Relaxed structures from a DFT study of the reaction H* + H* → H2(g) (recombinative desorption) at the two atoms of one dimer (Ge-H and Ge-H) on otherwise clean Si(001)-2×1, with its top two layers of Ge

They can include metastable forms and reference structures, such as a clean host or a free molecule. Learned potentials proposed many of the starting structures, and made any amorphous part.

A slab (Ge32H34Si80), relaxed in r2SCAN+rVV10 with the first 64 atoms held:
146
Lattice="15.3748 0 0 0 15.3748 0 0 0 22.5" pbc="T T F"
H 1.922 0.789 6
H 5.766 0.789 6
H 9.609 0.789 6
H 13.453 0.789 6
H 1.922 3.055 6
H 5.766 3.055 6
H 9.609 3.055 6
H 13.453 3.055 6
H 1.922 4.633 6
H 5.766 4.633 6
H 9.609 4.633 6
H 13.453 4.633 6
H 1.922 6.899 6
H 5.766 6.899 6
H 9.609 6.899 6
H 13.453 6.899 6
H 1.922 8.476 6
H 5.766 8.476 6
H 9.609 8.476 6
H 13.453 8.476 6
H 1.922 10.742 6
H 5.766 10.742 6
H 9.609 10.742 6
H 13.453 10.742 6
H 1.922 12.32 6
H 5.766 12.32 6
H 9.609 12.32 6
H 13.453 12.32 6
H 1.922 14.586 6
H 5.766 14.586 6
H 9.609 14.586 6
H 13.453 14.586 6
Si 1.922 1.922 6.968
Si 5.766 1.922 6.968
Si 9.609 1.922 6.968
Si 13.453 1.922 6.968
Si 1.922 5.766 6.968
Si 5.766 5.766 6.968
Si 9.609 5.766 6.968
Si 13.453 5.766 6.968
Si 1.922 9.609 6.968
Si 5.766 9.609 6.968
Si 9.609 9.609 6.968
Si 13.453 9.609 6.968
Si 1.922 13.453 6.968
Si 5.766 13.453 6.968
Si 9.609 13.453 6.968
Si 13.453 13.453 6.968
Si 0 1.922 8.327
Si 3.844 1.922 8.327
Si 7.687 1.922 8.327
Si 11.531 1.922 8.327
Si 0 5.766 8.327
Si 3.844 5.766 8.327
Si 7.687 5.766 8.327
Si 11.531 5.766 8.327
Si 0 9.609 8.327
Si 3.844 9.609 8.327
Si 7.687 9.609 8.327
Si 11.531 9.609 8.327
Si 0 13.453 8.327
Si 3.844 13.453 8.327
Si 7.687 13.453 8.327
Si 11.531 13.453 8.327
Si 3.859 0 9.684
Si 7.651 0 9.689
Si 11.543 0 9.684
Si 15.336 0 9.687
Si 3.879 3.843 9.686
Si 7.673 3.842 9.677
Si 11.569 3.842 9.687
Si 15.358 3.844 9.682
Si 3.856 7.687 9.683
Si 7.655 7.687 9.684
Si 11.552 7.687 9.679
Si 15.333 7.687 9.69
Si 3.879 11.532 9.686
Si 7.674 11.533 9.678
Si 11.569 11.532 9.687
Si 15.357 11.531 9.682
Si 1.91 0.001 10.978
Si 9.597 0 10.987
Si 1.931 3.845 10.978
Si 9.617 3.842 10.973
Si 1.908 7.688 10.98
Si 9.604 7.688 10.971
Si 1.931 11.532 10.978
Si 9.618 11.534 10.974
Si 5.749 0 11.113
Si 13.432 -0.001 11.11
Si 5.785 3.839 11.102
Si 13.471 3.847 11.112
Si 5.752 7.687 11.103
Si 13.433 7.687 11.118
Si 5.785 11.535 11.102
Si 13.471 11.527 11.113
Si 1.922 1.923 12.307
Si 9.612 1.927 12.314
Si 1.92 5.765 12.311
Si 9.642 5.762 12.287
Si 1.921 9.611 12.309
Si 9.642 9.613 12.287
Si 9.611 13.449 12.315
Si 1.922 13.453 12.308
Si 5.769 1.924 12.496
Si 13.454 1.922 12.492
Si 5.754 5.763 12.481
Si 13.437 5.762 12.505
Si 5.754 9.611 12.481
Si 13.437 9.612 12.506
Si 5.769 13.45 12.495
Si 13.454 13.452 12.492
Ge 0.054 1.786 13.844
Ge 3.791 2.057 13.842
Ge 11.483 2.056 13.849
Ge 3.79 5.63 13.846
Ge 11.448 5.671 13.84
Ge 7.754 5.794 13.788
Ge 0.046 5.897 13.843
Ge 0.047 9.473 13.843
Ge 7.755 9.58 13.787
Ge 3.789 9.744 13.845
Ge 11.447 9.704 13.84
Ge 3.793 13.318 13.843
Ge 0.054 13.583 13.844
Ge 7.742 1.782 13.853
Ge 11.483 13.317 13.85
Ge 7.742 13.591 13.854
Ge 2.874 0 14.679
Ge 10.563 -0.001 14.682
Ge 0.972 3.844 14.681
Ge 8.719 3.798 14.716
Ge 2.87 7.687 14.681
Ge 0.973 11.525 14.682
Ge 8.72 11.576 14.716
Ge 8.452 7.687 15.123
Ge 10.927 7.687 15.074
Ge 8.194 -0.001 15.538
Ge 3.344 3.841 15.534
Ge 11.086 3.863 15.531
Ge 0.504 7.685 15.531
Ge 3.346 11.533 15.534
Ge 11.088 11.51 15.532
Ge 0.507 15.372 15.532
H 7.804 7.687 16.515
H 11.452 7.688 16.52

A slab (Ge32H34Si80), relaxed in r2SCAN+rVV10 with the first 64 atoms held:
146
Lattice="15.3748 0 0 0 15.3748 0 0 0 22.5" pbc="T T F"
H 1.922 0.789 6
H 5.766 0.789 6
H 9.609 0.789 6
H 13.453 0.789 6
H 1.922 3.055 6
H 5.766 3.055 6
H 9.609 3.055 6
H 13.453 3.055 6
H 1.922 4.633 6
H 5.766 4.633 6
H 9.609 4.633 6
H 13.453 4.633 6
H 1.922 6.899 6
H 5.766 6.899 6
H 9.609 6.899 6
H 13.453 6.899 6
H 1.922 8.476 6
H 5.766 8.476 6
H 9.609 8.476 6
H 13.453 8.476 6
H 1.922 10.742 6
H 5.766 10.742 6
H 9.609 10.742 6
H 13.453 10.742 6
H 1.922 12.32 6
H 5.766 12.32 6
H 9.609 12.32 6
H 13.453 12.32 6
H 1.922 14.586 6
H 5.766 14.586 6
H 9.609 14.586 6
H 13.453 14.586 6
Si 1.922 1.922 6.968
Si 5.766 1.922 6.968
Si 9.609 1.922 6.968
Si 13.453 1.922 6.968
Si 1.922 5.766 6.968
Si 5.766 5.766 6.968
Si 9.609 5.766 6.968
Si 13.453 5.766 6.968
Si 1.922 9.609 6.968
Si 5.766 9.609 6.968
Si 9.609 9.609 6.968
Si 13.453 9.609 6.968
Si 1.922 13.453 6.968
Si 5.766 13.453 6.968
Si 9.609 13.453 6.968
Si 13.453 13.453 6.968
Si 0 1.922 8.327
Si 3.844 1.922 8.327
Si 7.687 1.922 8.327
Si 11.531 1.922 8.327
Si 0 5.766 8.327
Si 3.844 5.766 8.327
Si 7.687 5.766 8.327
Si 11.531 5.766 8.327
Si 0 9.609 8.327
Si 3.844 9.609 8.327
Si 7.687 9.609 8.327
Si 11.531 9.609 8.327
Si 0 13.453 8.327
Si 3.844 13.453 8.327
Si 7.687 13.453 8.327
Si 11.531 13.453 8.327
Si 3.883 0 9.687
Si 7.676 0 9.684
Si 11.567 0 9.689
Si 15.36 0 9.683
Si 3.861 3.844 9.682
Si 7.649 3.842 9.687
Si 11.545 3.841 9.678
Si 15.34 3.843 9.686
Si 3.885 7.687 9.69
Si 7.666 7.687 9.679
Si 11.563 7.687 9.684
Si 15.362 7.687 9.683
Si 3.861 11.531 9.682
Si 7.65 11.533 9.687
Si 11.545 11.533 9.677
Si 15.34 11.532 9.686
Si 1.934 0 10.978
Si 9.623 -0.001 10.988
Si 1.913 3.845 10.977
Si 9.601 3.841 10.974
Si 1.935 7.688 10.98
Si 9.614 7.687 10.971
Si 1.913 11.532 10.978
Si 9.602 11.531 10.973
Si 5.786 0 11.11
Si 13.47 0 11.112
Si 5.747 3.848 11.112
Si 13.434 3.839 11.102
Si 5.785 7.688 11.118
Si 13.466 7.688 11.103
Si 5.748 11.528 11.112
Si 13.433 11.535 11.102
Si 1.922 1.923 12.306
Si 9.607 1.925 12.316
Si 1.923 5.765 12.31
Si 9.576 5.761 12.287
Si 1.924 9.611 12.309
Si 9.576 9.612 12.288
Si 9.608 13.446 12.314
Si 1.923 13.453 12.308
Si 5.764 1.923 12.492
Si 13.45 1.924 12.495
Si 5.782 5.763 12.506
Si 13.464 5.764 12.481
Si 5.782 9.613 12.505
Si 13.464 9.611 12.481
Si 5.765 13.453 12.493
Si 13.451 13.451 12.496
Ge 3.79 1.792 13.843
Ge 0.053 2.053 13.841
Ge 0.054 5.627 13.846
Ge 7.77 5.671 13.84
Ge 11.464 5.796 13.786
Ge 3.796 5.901 13.842
Ge 3.797 9.478 13.841
Ge 11.464 9.581 13.787
Ge 0.054 9.741 13.843
Ge 7.77 9.704 13.84
Ge 0.052 13.315 13.843
Ge 7.738 13.318 13.849
Ge 3.791 13.586 13.845
Ge 11.478 1.785 13.854
Ge 7.735 2.057 13.851
Ge 11.478 13.594 13.853
Ge 8.659 0.001 14.681
Ge 2.869 3.848 14.683
Ge 10.499 3.8 14.716
Ge 0.975 7.684 14.681
Ge 2.87 11.53 14.683
Ge 10.502 11.578 14.718
Ge 0.973 15.371 14.679
Ge 8.291 7.688 15.075
Ge 10.767 7.688 15.123
Ge 3.34 0.002 15.532
Ge 11.026 0.001 15.538
Ge 0.497 3.838 15.533
Ge 8.133 3.864 15.531
Ge 3.342 7.69 15.53
Ge 0.497 11.529 15.533
Ge 8.133 11.512 15.531
H 7.767 7.686 16.521
H 11.413 7.688 16.515

A slab (Ge32H34Si80), relaxed in r2SCAN+rVV10 with the first 64 atoms held:
146
Lattice="15.3748 0 0 0 15.3748 0 0 0 25" pbc="T T F"
H 1.922 0.789 6
H 5.766 0.789 6
H 9.609 0.789 6
H 13.453 0.789 6
H 1.922 3.055 6
H 5.766 3.055 6
H 9.609 3.055 6
H 13.453 3.055 6
H 1.922 4.633 6
H 5.766 4.633 6
H 9.609 4.633 6
H 13.453 4.633 6
H 1.922 6.899 6
H 5.766 6.899 6
H 9.609 6.899 6
H 13.453 6.899 6
H 1.922 8.476 6
H 5.766 8.476 6
H 9.609 8.476 6
H 13.453 8.476 6
H 1.922 10.742 6
H 5.766 10.742 6
H 9.609 10.742 6
H 13.453 10.742 6
H 1.922 12.32 6
H 5.766 12.32 6
H 9.609 12.32 6
H 13.453 12.32 6
H 1.922 14.586 6
H 5.766 14.586 6
H 9.609 14.586 6
H 13.453 14.586 6
Si 1.922 1.922 6.968
Si 5.766 1.922 6.968
Si 9.609 1.922 6.968
Si 13.453 1.922 6.968
Si 1.922 5.766 6.968
Si 5.766 5.766 6.968
Si 9.609 5.766 6.968
Si 13.453 5.766 6.968
Si 1.922 9.609 6.968
Si 5.766 9.609 6.968
Si 9.609 9.609 6.968
Si 13.453 9.609 6.968
Si 1.922 13.453 6.968
Si 5.766 13.453 6.968
Si 9.609 13.453 6.968
Si 13.453 13.453 6.968
Si 0 1.922 8.327
Si 3.844 1.922 8.327
Si 7.687 1.922 8.327
Si 11.531 1.922 8.327
Si 0 5.766 8.327
Si 3.844 5.766 8.327
Si 7.687 5.766 8.327
Si 11.531 5.766 8.327
Si 0 9.609 8.327
Si 3.844 9.609 8.327
Si 7.687 9.609 8.327
Si 11.531 9.609 8.327
Si 0 13.453 8.327
Si 3.844 13.453 8.327
Si 7.687 13.453 8.327
Si 11.531 13.453 8.327
Si 3.859 0 9.684
Si 7.65 0 9.69
Si 11.542 0 9.684
Si 15.336 0 9.687
Si 3.879 3.843 9.686
Si 7.673 3.842 9.678
Si 11.57 3.842 9.686
Si 15.358 3.844 9.682
Si 3.857 7.687 9.683
Si 7.654 7.687 9.684
Si 11.552 7.687 9.679
Si 15.334 7.687 9.689
Si 3.879 11.532 9.686
Si 7.674 11.533 9.678
Si 11.57 11.532 9.686
Si 15.359 11.531 9.682
Si 1.911 0.001 10.978
Si 9.595 0 10.987
Si 1.932 3.845 10.978
Si 9.618 3.842 10.972
Si 1.909 7.688 10.98
Si 9.603 7.688 10.97
Si 1.932 11.533 10.978
Si 9.618 11.534 10.973
Si 5.748 0 11.114
Si 13.432 0 11.108
Si 5.785 3.839 11.102
Si 13.472 3.848 11.111
Si 5.752 7.687 11.104
Si 13.434 7.687 11.117
Si 5.785 11.535 11.103
Si 13.472 11.526 11.111
Si 1.922 1.923 12.306
Si 9.614 1.927 12.313
Si 1.921 5.765 12.311
Si 9.644 5.762 12.286
Si 1.922 9.612 12.309
Si 9.644 9.613 12.285
Si 9.614 13.448 12.316
Si 1.923 13.454 12.309
Si 5.768 1.924 12.497
Si 13.456 1.922 12.49
Si 5.755 5.762 12.482
Si 13.438 5.762 12.503
Si 5.754 9.611 12.482
Si 13.438 9.612 12.504
Si 5.769 13.449 12.496
Si 13.455 13.452 12.49
Ge 0.053 1.786 13.842
Ge 3.79 2.057 13.842
Ge 11.486 2.056 13.847
Ge 3.791 5.627 13.848
Ge 11.45 5.672 13.838
Ge 7.756 5.794 13.787
Ge 0.046 5.899 13.842
Ge 0.048 9.471 13.84
Ge 7.756 9.581 13.786
Ge 3.789 9.744 13.845
Ge 11.45 9.703 13.838
Ge 3.793 13.315 13.845
Ge 11.487 13.318 13.85
Ge 0.053 13.585 13.843
Ge 7.743 1.782 13.851
Ge 7.742 13.592 13.853
Ge 10.565 -0.001 14.68
Ge 0.966 3.845 14.681
Ge 8.725 3.798 14.712
Ge 2.872 7.685 14.681
Ge 0.968 11.526 14.68
Ge 8.723 11.577 14.716
Ge 2.874 15.373 14.678
Ge 8.453 7.688 15.122
Ge 10.929 7.687 15.074
Ge 0.507 -0.001 15.531
Ge 8.197 0 15.535
Ge 3.335 3.839 15.535
Ge 11.092 3.863 15.53
Ge 0.505 7.686 15.53
Ge 3.338 11.53 15.535
Ge 11.091 11.51 15.531
H 7.808 7.687 16.514
H 11.451 7.687 16.52
